Relaxed structures from a DFT study of a neutral C atom on N's site in clean GaN(10-10), strained by −3.0% in its plane

They can include metastable forms and reference structures, such as a clean host or a free molecule. Learned potentials proposed many of the starting structures, and made any amorphous part.

A slab (CGa80H16N79, net moment 1 μB), relaxed in r2SCAN+rVV10 with the first 48 atoms held:
176
Lattice="12.3264 0 0 0 10.0378 0 0 0 27.5" pbc="T T F"
H 0 4.526 6
H 3.082 4.526 6
H 6.163 4.526 6
H 9.245 4.526 6
H 0 9.545 6
H 3.082 9.545 6
H 6.163 9.545 6
H 9.245 9.545 6
H 0 2.208 6.532
H 3.082 2.208 6.532
H 6.163 2.208 6.532
H 9.245 2.208 6.532
H 0 7.226 6.532
H 3.082 7.226 6.532
H 6.163 7.226 6.532
H 9.245 7.226 6.532
Ga 0 0 7.491
Ga 3.082 0 7.491
Ga 6.163 0 7.491
Ga 9.245 0 7.491
N 0 1.891 7.491
N 3.082 1.891 7.491
N 6.163 1.891 7.491
N 9.245 1.891 7.491
Ga 0 5.019 7.491
Ga 3.082 5.019 7.491
Ga 6.163 5.019 7.491
Ga 9.245 5.019 7.491
N 0 6.91 7.491
N 3.082 6.91 7.491
N 6.163 6.91 7.491
N 9.245 6.91 7.491
Ga 1.541 2.509 8.427
Ga 4.622 2.509 8.427
Ga 7.704 2.509 8.427
Ga 10.786 2.509 8.427
N 1.541 4.4 8.427
N 4.622 4.4 8.427
N 7.704 4.4 8.427
N 10.786 4.4 8.427
Ga 1.541 7.528 8.427
Ga 4.622 7.528 8.427
Ga 7.704 7.528 8.427
Ga 10.786 7.528 8.427
N 1.541 9.419 8.427
N 4.622 9.419 8.427
N 7.704 9.419 8.427
N 10.786 9.419 8.427
N 1.541 1.882 10.243
N 4.622 1.882 10.243
N 7.703 1.882 10.243
N 10.786 1.882 10.243
N 1.541 6.9 10.243
N 4.622 6.9 10.243
N 7.703 6.9 10.243
N 10.786 6.9 10.243
Ga 1.542 4.979 10.266
Ga 4.622 4.979 10.266
Ga 7.703 4.979 10.266
Ga 10.786 4.979 10.266
Ga 1.541 9.998 10.265
Ga 4.622 9.998 10.265
Ga 7.704 9.998 10.265
Ga 10.786 9.998 10.265
Ga 0.001 2.477 11.224
Ga 3.082 2.477 11.224
Ga 6.163 2.477 11.224
Ga 9.244 2.477 11.224
N 0.001 4.392 11.249
N 9.244 4.392 11.249
Ga 0 7.495 11.223
Ga 3.082 7.495 11.224
Ga 6.163 7.495 11.224
Ga 9.245 7.495 11.223
N 0 9.411 11.247
N 3.082 9.41 11.248
N 6.163 9.41 11.248
N 9.245 9.411 11.247
N 3.082 4.392 11.251
N 6.162 4.392 11.251
N 0.001 1.881 13.057
N 3.083 1.88 13.057
N 6.162 1.88 13.057
N 9.243 1.881 13.057
Ga 0.002 4.982 13.085
Ga 3.083 4.982 13.088
Ga 6.161 4.982 13.088
Ga 9.243 4.982 13.085
N 0 6.899 13.055
N 3.082 6.898 13.057
N 6.163 6.898 13.057
N 9.244 6.899 13.055
Ga 0 10.002 13.082
Ga 3.082 10.001 13.083
Ga 6.163 10.001 13.083
Ga 9.245 10.002 13.082
Ga 1.542 2.479 14.026
Ga 4.622 2.479 14.027
Ga 7.703 2.479 14.026
Ga 10.786 2.479 14.023
Ga 1.541 7.497 14.023
Ga 4.622 7.496 14.026
Ga 7.704 7.497 14.023
Ga 10.786 7.498 14.021
N 1.543 4.392 14.062
N 4.622 4.392 14.069
N 7.702 4.392 14.062
N 10.786 4.392 14.055
N 1.54 9.411 14.056
N 4.622 9.41 14.057
N 7.705 9.411 14.056
N 10.786 9.411 14.056
N 1.545 1.88 15.865
N 4.622 1.878 15.865
N 7.7 1.88 15.865
N 10.786 1.877 15.86
Ga 1.542 4.974 15.913
Ga 4.622 4.974 15.923
Ga 7.702 4.974 15.913
Ga 10.786 4.977 15.902
N 1.539 6.893 15.86
N 4.622 6.892 15.865
N 7.706 6.893 15.86
N 10.786 6.897 15.859
Ga 1.539 9.998 15.903
Ga 4.622 9.996 15.904
Ga 7.706 9.998 15.903
Ga 10.786 9.996 15.906
Ga 0 2.493 16.799
Ga 3.087 2.493 16.812
Ga 6.158 2.493 16.812
Ga 9.245 2.493 16.799
Ga -0.001 7.514 16.796
Ga 3.078 7.508 16.796
Ga 6.166 7.508 16.796
Ga 9.246 7.514 16.796
N 3.081 4.4 16.897
N 6.163 4.4 16.897
N 9.248 4.399 16.873
N 12.323 4.399 16.873
N 0.001 9.419 16.874
N 3.08 9.412 16.864
N 6.165 9.412 16.864
N 9.244 9.419 16.874
N 3.075 1.846 18.672
N 6.17 1.846 18.672
N -0.001 1.864 18.675
N 9.246 1.864 18.675
N 3.072 6.893 18.679
N 6.173 6.892 18.679
N 9.249 6.882 18.673
N 12.322 6.882 18.673
Ga 3.047 4.978 18.826
Ga 6.198 4.978 18.826
Ga 9.26 4.974 18.791
Ga 12.311 4.974 18.792
Ga 3.067 9.98 18.776
Ga 6.178 9.98 18.776
Ga 9.247 9.997 18.796
Ga 12.324 9.997 18.796
Ga 1.543 2.64 19.408
Ga 7.702 2.64 19.408
Ga 10.786 2.64 19.41
Ga 1.53 7.663 19.411
Ga 4.622 7.669 19.393
Ga 7.715 7.662 19.411
Ga 10.786 7.661 19.408
Ga 4.623 2.498 19.527
N 1.502 4.416 19.714
C 4.622 4.362 19.732
N 7.743 4.416 19.714
N 10.785 4.417 19.71
N 1.536 9.439 19.707
N 7.709 9.439 19.707
N 10.786 9.439 19.704
N 4.622 9.452 19.685

A slab (CGa80H16N79, net moment 1 μB), relaxed in r2SCAN+rVV10 with the first 48 atoms held:
176
Lattice="12.3264 0 0 0 10.0378 0 0 0 27.5" pbc="T T F"
H 0 4.526 6
H 3.082 4.526 6
H 6.163 4.526 6
H 9.245 4.526 6
H 0 9.545 6
H 3.082 9.545 6
H 6.163 9.545 6
H 9.245 9.545 6
H 0 2.208 6.532
H 3.082 2.208 6.532
H 6.163 2.208 6.532
H 9.245 2.208 6.532
H 0 7.226 6.532
H 3.082 7.226 6.532
H 6.163 7.226 6.532
H 9.245 7.226 6.532
Ga 0 0 7.491
Ga 3.082 0 7.491
Ga 6.163 0 7.491
Ga 9.245 0 7.491
N 0 1.891 7.491
N 3.082 1.891 7.491
N 6.163 1.891 7.491
N 9.245 1.891 7.491
Ga 0 5.019 7.491
Ga 3.082 5.019 7.491
Ga 6.163 5.019 7.491
Ga 9.245 5.019 7.491
N 0 6.91 7.491
N 3.082 6.91 7.491
N 6.163 6.91 7.491
N 9.245 6.91 7.491
Ga 1.541 2.509 8.427
Ga 4.622 2.509 8.427
Ga 7.704 2.509 8.427
Ga 10.786 2.509 8.427
N 1.541 4.4 8.427
N 4.622 4.4 8.427
N 7.704 4.4 8.427
N 10.786 4.4 8.427
Ga 1.541 7.528 8.427
Ga 4.622 7.528 8.427
Ga 7.704 7.528 8.427
Ga 10.786 7.528 8.427
N 1.541 9.419 8.427
N 4.622 9.419 8.427
N 7.704 9.419 8.427
N 10.786 9.419 8.427
N 1.541 1.882 10.243
N 4.623 1.882 10.243
N 7.704 1.882 10.244
N 10.785 1.882 10.244
N 1.541 6.9 10.242
N 4.623 6.9 10.242
N 7.704 6.901 10.242
N 10.785 6.901 10.242
Ga 1.541 4.979 10.265
Ga 4.622 4.979 10.265
Ga 7.704 4.979 10.265
Ga 10.786 4.979 10.265
Ga 1.541 9.998 10.266
Ga 4.622 9.998 10.266
Ga 7.704 9.998 10.266
Ga 10.786 9.998 10.266
Ga 0 2.476 11.225
Ga 3.082 2.475 11.225
Ga 6.163 2.476 11.225
Ga 9.245 2.476 11.226
N 0 4.391 11.247
N 3.082 4.391 11.247
N 6.164 4.391 11.247
N 9.245 4.391 11.248
Ga 0 7.496 11.222
Ga 3.082 7.495 11.223
Ga 6.163 7.496 11.222
Ga 9.245 7.496 11.222
N 0 9.411 11.25
N 3.082 9.41 11.25
N 6.163 9.411 11.25
N 9.245 9.412 11.251
N 0.001 1.88 13.058
N 3.082 1.878 13.056
N 6.163 1.88 13.058
N 9.245 1.881 13.062
Ga 0.001 4.981 13.081
Ga 3.082 4.98 13.082
Ga 6.162 4.981 13.081
Ga 9.245 4.982 13.082
N -0.001 6.899 13.054
N 3.082 6.898 13.055
N 6.164 6.899 13.054
N 9.245 6.899 13.055
Ga 0.003 10.002 13.087
Ga 3.082 10 13.088
Ga 6.161 10.002 13.087
Ga 9.245 10.003 13.087
Ga 1.544 2.475 14.032
Ga 4.619 2.474 14.032
Ga 7.701 2.478 14.028
Ga 10.789 2.478 14.028
Ga 1.541 7.498 14.022
Ga 4.623 7.498 14.022
Ga 7.704 7.499 14.021
Ga 10.786 7.499 14.021
N 1.54 4.389 14.053
N 4.623 4.389 14.053
N 7.704 4.392 14.056
N 10.785 4.392 14.056
N 1.541 9.411 14.064
N 4.622 9.411 14.064
N 7.703 9.412 14.063
N 10.786 9.412 14.063
N 1.547 1.877 15.863
N 4.617 1.877 15.863
N 7.7 1.88 15.871
N 10.789 1.88 15.871
Ga 1.543 4.968 15.9
Ga 4.621 4.968 15.9
Ga 7.701 4.976 15.901
Ga 10.788 4.976 15.901
N 1.533 6.888 15.855
N 4.63 6.888 15.855
N 7.705 6.897 15.859
N 10.785 6.897 15.859
Ga 1.554 9.997 15.919
Ga 4.609 9.997 15.919
Ga 7.699 9.999 15.911
Ga 10.791 9.999 15.911
Ga 0.014 2.478 16.818
Ga 6.149 2.478 16.818
Ga 9.245 2.494 16.801
Ga 0.001 7.52 16.792
Ga 3.082 7.494 16.79
Ga 6.162 7.52 16.792
Ga 9.245 7.514 16.794
Ga 3.082 2.475 16.868
N 3.082 4.403 16.863
N 6.165 4.388 16.869
N 9.245 4.402 16.874
N 12.324 4.388 16.869
N 0.003 9.425 16.888
N 3.082 9.387 16.885
N 6.16 9.425 16.888
N 9.245 9.42 16.877
C 3.081 1.845 18.748
N 6.17 1.866 18.709
N 9.245 1.862 18.683
N 12.32 1.866 18.709
N 3.082 6.852 18.656
N 6.181 6.872 18.656
N 9.245 6.885 18.675
N 12.309 6.872 18.656
Ga 3.081 4.949 18.777
Ga 6.172 4.97 18.765
Ga 9.245 4.981 18.782
Ga 12.318 4.97 18.766
Ga 0.021 9.995 18.816
Ga 3.082 9.98 18.843
Ga 6.143 9.995 18.816
Ga 9.245 9.994 18.79
Ga 7.708 2.639 19.42
Ga 10.781 2.639 19.42
Ga 1.541 7.594 19.41
Ga 4.622 7.593 19.41
Ga 7.702 7.658 19.407
Ga 10.788 7.658 19.407
Ga 1.546 2.654 19.479
Ga 4.618 2.653 19.479
N 7.709 4.421 19.704
N 10.781 4.421 19.705
N 1.519 4.457 19.717
N 4.644 4.456 19.717
N 1.531 9.361 19.733
N 4.633 9.361 19.733
N 7.705 9.435 19.707
N 10.785 9.435 19.707

A slab (CGa80H16N79, net moment 1 μB), relaxed in r2SCAN+rVV10 with the first 48 atoms held:
176
Lattice="12.3264 0 0 0 10.0378 0 0 0 27.5" pbc="T T F"
H 0 4.526 6
H 3.082 4.526 6
H 6.163 4.526 6
H 9.245 4.526 6
H 0 9.545 6
H 3.082 9.545 6
H 6.163 9.545 6
H 9.245 9.545 6
H 0 2.208 6.532
H 3.082 2.208 6.532
H 6.163 2.208 6.532
H 9.245 2.208 6.532
H 0 7.226 6.532
H 3.082 7.226 6.532
H 6.163 7.226 6.532
H 9.245 7.226 6.532
Ga 0 0 7.491
Ga 3.082 0 7.491
Ga 6.163 0 7.491
Ga 9.245 0 7.491
N 0 1.891 7.491
N 3.082 1.891 7.491
N 6.163 1.891 7.491
N 9.245 1.891 7.491
Ga 0 5.019 7.491
Ga 3.082 5.019 7.491
Ga 6.163 5.019 7.491
Ga 9.245 5.019 7.491
N 0 6.91 7.491
N 3.082 6.91 7.491
N 6.163 6.91 7.491
N 9.245 6.91 7.491
Ga 1.541 2.509 8.427
Ga 4.622 2.509 8.427
Ga 7.704 2.509 8.427
Ga 10.786 2.509 8.427
N 1.541 4.4 8.427
N 4.622 4.4 8.427
N 7.704 4.4 8.427
N 10.786 4.4 8.427
Ga 1.541 7.528 8.427
Ga 4.622 7.528 8.427
Ga 7.704 7.528 8.427
Ga 10.786 7.528 8.427
N 1.541 9.419 8.427
N 4.622 9.419 8.427
N 7.704 9.419 8.427
N 10.786 9.419 8.427
N 1.543 1.881 10.243
N 4.624 1.882 10.243
N 7.702 1.883 10.244
N 10.785 1.881 10.243
N 1.543 6.9 10.243
N 4.625 6.901 10.243
N 7.704 6.901 10.243
N 10.785 6.901 10.243
Ga 1.542 4.978 10.265
Ga 4.623 4.98 10.266
Ga 7.702 4.979 10.266
Ga 10.783 4.979 10.263
Ga 1.543 9.998 10.266
Ga 4.624 9.998 10.266
Ga 7.704 9.999 10.266
Ga 10.786 9.998 10.266
Ga 0.001 2.475 11.222
Ga 3.083 2.476 11.226
Ga 6.162 2.477 11.227
Ga 9.244 2.476 11.223
N 3.084 4.392 11.249
N 9.242 4.392 11.248
N 12.323 4.39 11.239
Ga 0.001 7.495 11.221
Ga 3.084 7.495 11.224
Ga 6.164 7.497 11.225
Ga 9.244 7.496 11.224
N 0.001 9.41 11.247
N 3.083 9.41 11.249
N 9.245 9.411 11.25
N 6.161 4.393 11.255
N 6.164 9.412 11.252
N 0.002 1.877 13.054
N 3.088 1.882 13.059
N 6.162 1.885 13.063
N 9.243 1.88 13.057
Ga 3.084 4.977 13.086
Ga 6.162 4.984 13.091
Ga 9.24 4.983 13.082
Ga 12.32 4.98 13.071
N 0.001 6.897 13.052
N 3.088 6.894 13.056
N 6.167 6.9 13.059
N 9.244 6.9 13.057
Ga 0.004 9.999 13.083
Ga 3.085 10.004 13.084
Ga 6.164 10.006 13.088
Ga 9.245 10.001 13.085
Ga 1.544 2.47 14.028
Ga 4.622 2.479 14.042
Ga 7.705 2.48 14.028
Ga 10.787 2.476 14.019
N 1.529 4.385 14.032
N 10.781 4.389 14.048
Ga 1.545 7.495 14.017
Ga 4.626 7.504 14.022
Ga 7.706 7.5 14.028
Ga 10.789 7.497 14.02
N 4.622 4.396 14.082
N 7.702 4.394 14.066
N 1.545 9.405 14.051
N 4.624 9.414 14.061
N 7.705 9.413 14.063
N 10.788 9.41 14.057
N 1.542 1.837 15.855
N 4.628 1.858 15.871
N 7.706 1.882 15.868
N 10.789 1.875 15.859
Ga 1.566 4.971 15.876
Ga 4.641 5.017 15.931
Ga 7.711 4.979 15.914
Ga 10.787 4.975 15.891
N 1.546 6.904 15.855
N 4.646 6.926 15.865
N 7.713 6.897 15.868
N 10.79 6.893 15.858
Ga 1.549 9.967 15.908
Ga 4.626 9.979 15.918
Ga 7.709 10 15.913
Ga 10.793 9.994 15.906
Ga 0.015 2.486 16.781
Ga 3.075 2.462 16.822
Ga 6.16 2.494 16.807
Ga 9.252 2.492 16.799
N 0.001 4.394 16.849
Ga 0.008 7.506 16.793
Ga 3.09 7.491 16.815
Ga 6.182 7.521 16.817
Ga 9.256 7.514 16.8
C 3.074 4.38 16.935
N 6.176 4.401 16.9
N 9.254 4.398 16.878
N 0.002 9.408 16.878
N 3.088 9.401 16.894
N 6.175 9.423 16.891
N 9.252 9.418 16.876
N 3.113 1.822 18.723
N 0.019 1.857 18.667
N 6.18 1.869 18.688
N 9.265 1.86 18.678
Ga 0.024 4.968 18.749
N 0.021 6.874 18.673
N 3.114 6.895 18.72
N 6.184 6.874 18.694
N 9.265 6.879 18.679
Ga 3.173 4.987 18.849
Ga 6.189 4.967 18.833
Ga 9.274 4.972 18.797
Ga 0.016 9.985 18.793
Ga 3.102 9.966 18.824
Ga 6.181 9.999 18.811
Ga 9.264 9.989 18.797
Ga 1.569 2.61 19.39
Ga 4.64 2.634 19.438
Ga 7.726 2.635 19.415
Ga 10.808 2.635 19.402
Ga 1.553 7.651 19.419
Ga 4.658 7.666 19.441
Ga 7.728 7.657 19.417
Ga 10.808 7.653 19.408
N 1.573 4.404 19.653
N 7.744 4.413 19.715
N 10.827 4.415 19.692
N 1.547 9.427 19.717
N 4.651 9.441 19.735
N 7.725 9.435 19.706
N 10.803 9.431 19.702
N 4.677 4.407 19.802

A slab (CGa80H16N79, net moment 1 μB), relaxed in r2SCAN+rVV10 with the first 48 atoms held:
176
Lattice="12.3264 0 0 0 10.0378 0 0 0 27.5" pbc="T T F"
H 0 4.526 6
H 3.082 4.526 6
H 6.163 4.526 6
H 9.245 4.526 6
H 0 9.545 6
H 3.082 9.545 6
H 6.163 9.545 6
H 9.245 9.545 6
H 0 2.208 6.532
H 3.082 2.208 6.532
H 6.163 2.208 6.532
H 9.245 2.208 6.532
H 0 7.226 6.532
H 3.082 7.226 6.532
H 6.163 7.226 6.532
H 9.245 7.226 6.532
Ga 0 0 7.491
Ga 3.082 0 7.491
Ga 6.163 0 7.491
Ga 9.245 0 7.491
N 0 1.891 7.491
N 3.082 1.891 7.491
N 6.163 1.891 7.491
N 9.245 1.891 7.491
Ga 0 5.019 7.491
Ga 3.082 5.019 7.491
Ga 6.163 5.019 7.491
Ga 9.245 5.019 7.491
N 0 6.91 7.491
N 3.082 6.91 7.491
N 6.163 6.91 7.491
N 9.245 6.91 7.491
Ga 1.541 2.509 8.427
Ga 4.622 2.509 8.427
Ga 7.704 2.509 8.427
Ga 10.786 2.509 8.427
N 1.541 4.4 8.427
N 4.622 4.4 8.427
N 7.704 4.4 8.427
N 10.786 4.4 8.427
Ga 1.541 7.528 8.427
Ga 4.622 7.528 8.427
Ga 7.704 7.528 8.427
Ga 10.786 7.528 8.427
N 1.541 9.419 8.427
N 4.622 9.419 8.427
N 7.704 9.419 8.427
N 10.786 9.419 8.427
N 1.536 1.881 10.24
N 4.622 1.88 10.238
N 7.709 1.881 10.24
N 10.785 1.883 10.247
N 1.539 6.901 10.243
N 4.622 6.901 10.244
N 7.706 6.901 10.243
N 10.786 6.901 10.245
Ga 1.54 4.98 10.265
Ga 4.622 4.979 10.265
Ga 7.705 4.98 10.265
Ga 10.786 4.978 10.267
Ga 1.541 9.998 10.267
Ga 4.622 9.997 10.266
Ga 7.703 9.997 10.267
Ga 10.786 9.998 10.267
Ga 0.001 2.476 11.228
Ga 3.08 2.475 11.216
Ga 6.164 2.475 11.216
Ga 9.243 2.476 11.228
N 3.08 4.391 11.244
N 6.165 4.391 11.244
Ga 0 7.496 11.226
Ga 3.081 7.496 11.224
Ga 6.164 7.496 11.224
Ga 9.245 7.495 11.226
N 3.081 9.41 11.249
N 6.164 9.41 11.249
N 0 4.392 11.253
N 9.245 4.392 11.253
N 0 9.411 11.253
N 9.245 9.411 11.253
N 3.077 1.88 13.037
N 6.167 1.879 13.038
N 0.002 1.882 13.066
N 9.243 1.882 13.066
Ga 0.003 4.981 13.087
Ga 3.079 4.98 13.078
Ga 6.166 4.98 13.078
Ga 9.242 4.981 13.087
N 0 6.899 13.062
N 3.073 6.895 13.054
N 6.171 6.894 13.054
N 9.245 6.899 13.062
Ga 0.004 10.003 13.088
Ga 3.093 10 13.089
Ga 6.152 10 13.089
Ga 9.241 10.002 13.088
Ga 1.555 2.472 14.031
Ga 4.621 2.482 14.03
Ga 7.69 2.471 14.032
Ga 10.785 2.48 14.029
N 4.622 4.413 14.043
Ga 1.544 7.502 14.026
Ga 4.623 7.473 14.023
Ga 7.701 7.501 14.026
Ga 10.786 7.498 14.026
N 1.542 4.387 14.065
N 7.703 4.386 14.064
N 10.786 4.394 14.064
N 1.544 9.416 14.067
N 4.623 9.372 14.053
N 7.701 9.415 14.067
N 10.786 9.413 14.063
N 1.54 1.879 15.881
C 4.622 1.871 15.858
N 7.705 1.877 15.881
N 10.786 1.879 15.874
Ga 4.622 4.948 15.906
Ga 1.539 4.976 15.907
Ga 7.705 4.974 15.907
Ga 10.785 4.979 15.909
N 1.538 6.894 15.866
N 4.623 6.874 15.869
N 7.708 6.892 15.866
N 10.786 6.899 15.869
Ga 1.555 9.996 15.916
Ga 4.625 9.996 15.91
Ga 7.691 9.994 15.916
Ga 10.786 9.997 15.909
Ga 0 2.495 16.817
Ga 3.092 2.508 16.838
Ga 6.153 2.505 16.84
Ga 9.245 2.494 16.818
Ga 0.003 7.516 16.803
Ga 3.086 7.488 16.81
Ga 6.16 7.487 16.81
Ga 9.243 7.515 16.803
N 3.067 4.419 16.906
N 6.177 4.416 16.905
N 9.247 4.399 16.884
N 12.324 4.399 16.885
N 0.001 9.423 16.883
N 3.076 9.386 16.896
N 6.171 9.384 16.897
N 9.245 9.422 16.883
N -0.001 1.864 18.696
N 3.065 1.862 18.725
N 6.18 1.861 18.726
N 9.246 1.864 18.697
N 0.001 6.882 18.682
N 3.085 6.878 18.703
N 6.16 6.877 18.703
N 9.244 6.882 18.682
Ga 0.001 4.976 18.799
Ga 3.084 4.974 18.821
Ga 6.161 4.973 18.821
Ga 9.243 4.976 18.799
Ga 0.002 9.993 18.803
Ga 3.08 9.991 18.8
Ga 6.166 9.99 18.8
Ga 9.244 9.992 18.803
Ga 1.533 2.641 19.448
Ga 4.622 2.623 19.435
Ga 7.712 2.64 19.449
Ga 10.786 2.641 19.425
Ga 1.541 7.655 19.42
Ga 4.623 7.664 19.427
Ga 7.704 7.654 19.42
Ga 10.786 7.655 19.414
N 1.534 4.423 19.723
N 4.622 4.404 19.724
N 7.711 4.423 19.723
N 10.786 4.421 19.709
N 1.538 9.433 19.716
N 4.623 9.443 19.715
N 7.707 9.432 19.717
N 10.786 9.434 19.709

A slab (CGa80H16N79, net moment 1 μB), relaxed in r2SCAN+rVV10 with the first 48 atoms held:
176
Lattice="12.3264 0 0 0 10.0378 0 0 0 27.5" pbc="T T F"
H 0 4.526 6
H 3.082 4.526 6
H 6.163 4.526 6
H 9.245 4.526 6
H 0 9.545 6
H 3.082 9.545 6
H 6.163 9.545 6
H 9.245 9.545 6
H 0 2.208 6.532
H 3.082 2.208 6.532
H 6.163 2.208 6.532
H 9.245 2.208 6.532
H 0 7.226 6.532
H 3.082 7.226 6.532
H 6.163 7.226 6.532
H 9.245 7.226 6.532
Ga 0 0 7.491
Ga 3.082 0 7.491
Ga 6.163 0 7.491
Ga 9.245 0 7.491
N 0 1.891 7.491
N 3.082 1.891 7.491
N 6.163 1.891 7.491
N 9.245 1.891 7.491
Ga 0 5.019 7.491
Ga 3.082 5.019 7.491
Ga 6.163 5.019 7.491
Ga 9.245 5.019 7.491
N 0 6.91 7.491
N 3.082 6.91 7.491
N 6.163 6.91 7.491
N 9.245 6.91 7.491
Ga 1.541 2.509 8.427
Ga 4.622 2.509 8.427
Ga 7.704 2.509 8.427
Ga 10.786 2.509 8.427
N 1.541 4.4 8.427
N 4.622 4.4 8.427
N 7.704 4.4 8.427
N 10.786 4.4 8.427
Ga 1.541 7.528 8.427
Ga 4.622 7.528 8.427
Ga 7.704 7.528 8.427
Ga 10.786 7.528 8.427
N 1.541 9.419 8.427
N 4.622 9.419 8.427
N 7.704 9.419 8.427
N 10.786 9.419 8.427
N 1.535 1.879 10.228
N 4.626 1.879 10.228
N 1.532 6.898 10.241
N 4.632 6.898 10.241
N 7.704 6.901 10.246
N 10.786 6.901 10.246
N 7.701 1.884 10.251
N 10.788 1.884 10.251
Ga 1.537 4.981 10.262
Ga 4.626 4.981 10.262
Ga 7.702 4.978 10.268
Ga 10.787 4.978 10.268
Ga 1.552 9.993 10.27
Ga 4.612 9.993 10.27
Ga 7.701 9.998 10.268
Ga 10.789 9.999 10.268
Ga 0.013 2.472 11.228
Ga 3.08 2.486 11.213
Ga 6.149 2.471 11.228
Ga 9.245 2.479 11.226
N 3.081 4.415 11.233
Ga 0.001 7.5 11.226
Ga 3.082 7.47 11.221
Ga 6.162 7.498 11.226
Ga 9.245 7.495 11.226
N 3.082 9.37 11.241
N 0 4.388 11.256
N 6.163 4.386 11.255
N 9.245 4.394 11.255
N 0.002 9.416 11.257
N 6.162 9.415 11.257
N 9.245 9.412 11.252
C 3.08 1.863 13.036
N 0.022 1.881 13.076
N 6.141 1.88 13.076
N 9.245 1.882 13.066
Ga 3.081 4.962 13.082
Ga 6.165 4.981 13.086
Ga 9.245 4.984 13.089
Ga 12.324 4.983 13.087
N 3.083 6.882 13.063
N 6.167 6.895 13.061
N 9.245 6.902 13.065
N 12.324 6.898 13.061
Ga 0.016 9.997 13.095
Ga 3.087 9.982 13.084
Ga 6.15 9.995 13.095
Ga 9.246 10 13.087
Ga 7.7 2.48 14.042
Ga 10.79 2.481 14.041
Ga 1.545 7.477 14.035
Ga 4.621 7.475 14.036
Ga 7.702 7.501 14.03
Ga 10.788 7.502 14.03
Ga 1.554 2.507 14.086
Ga 4.61 2.501 14.089
N 1.531 4.415 14.086
N 4.63 4.41 14.085
N 7.705 4.391 14.069
N 10.785 4.392 14.068
N 1.538 9.384 14.079
N 4.63 9.38 14.08
N 7.704 9.417 14.066
N 10.789 9.418 14.066
N 1.533 1.878 15.909
N 4.631 1.876 15.912
N 7.704 1.879 15.879
N 10.787 1.88 15.878
Ga 1.542 4.984 15.936
Ga 4.621 4.982 15.936
Ga 7.703 4.979 15.918
Ga 10.787 4.98 15.918
N 1.543 6.898 15.885
N 4.622 6.896 15.886
N 7.703 6.899 15.871
N 10.787 6.9 15.871
Ga 1.542 9.993 15.917
Ga 4.623 9.991 15.918
Ga 7.703 9.995 15.918
Ga 10.788 9.996 15.918
Ga 3.082 2.489 16.838
Ga 6.172 2.495 16.834
Ga 9.245 2.497 16.815
Ga 12.319 2.496 16.833
Ga 0 7.516 16.814
Ga 3.082 7.518 16.819
Ga 6.165 7.515 16.814
Ga 9.245 7.514 16.808
N 3.082 4.396 16.901
N 6.167 4.401 16.896
N 9.245 4.402 16.886
N 12.323 4.402 16.896
N -0.001 9.422 16.892
N 3.082 9.423 16.896
N 6.166 9.42 16.893
N 9.246 9.42 16.886
N 3.082 1.863 18.716
N 6.167 1.863 18.71
N 9.245 1.864 18.694
N 12.323 1.864 18.709
N -0.001 6.882 18.693
N 3.082 6.881 18.698
N 6.165 6.882 18.694
N 9.245 6.882 18.687
Ga 3.082 4.974 18.821
Ga 6.165 4.975 18.818
Ga 9.245 4.976 18.808
Ga 12.325 4.976 18.817
Ga 0 9.993 18.815
Ga 3.082 9.992 18.819
Ga 6.164 9.992 18.816
Ga 9.245 9.993 18.809
Ga 1.539 2.64 19.44
Ga 4.625 2.639 19.44
Ga 7.709 2.64 19.436
Ga 10.782 2.641 19.435
Ga 1.54 7.657 19.428
Ga 4.624 7.657 19.428
Ga 7.706 7.658 19.423
Ga 10.785 7.658 19.423
N 1.539 4.42 19.724
N 4.625 4.42 19.724
N 7.708 4.42 19.72
N 10.783 4.42 19.72
N 1.54 9.435 19.721
N 4.624 9.435 19.721
N 7.707 9.436 19.717
N 10.784 9.436 19.717
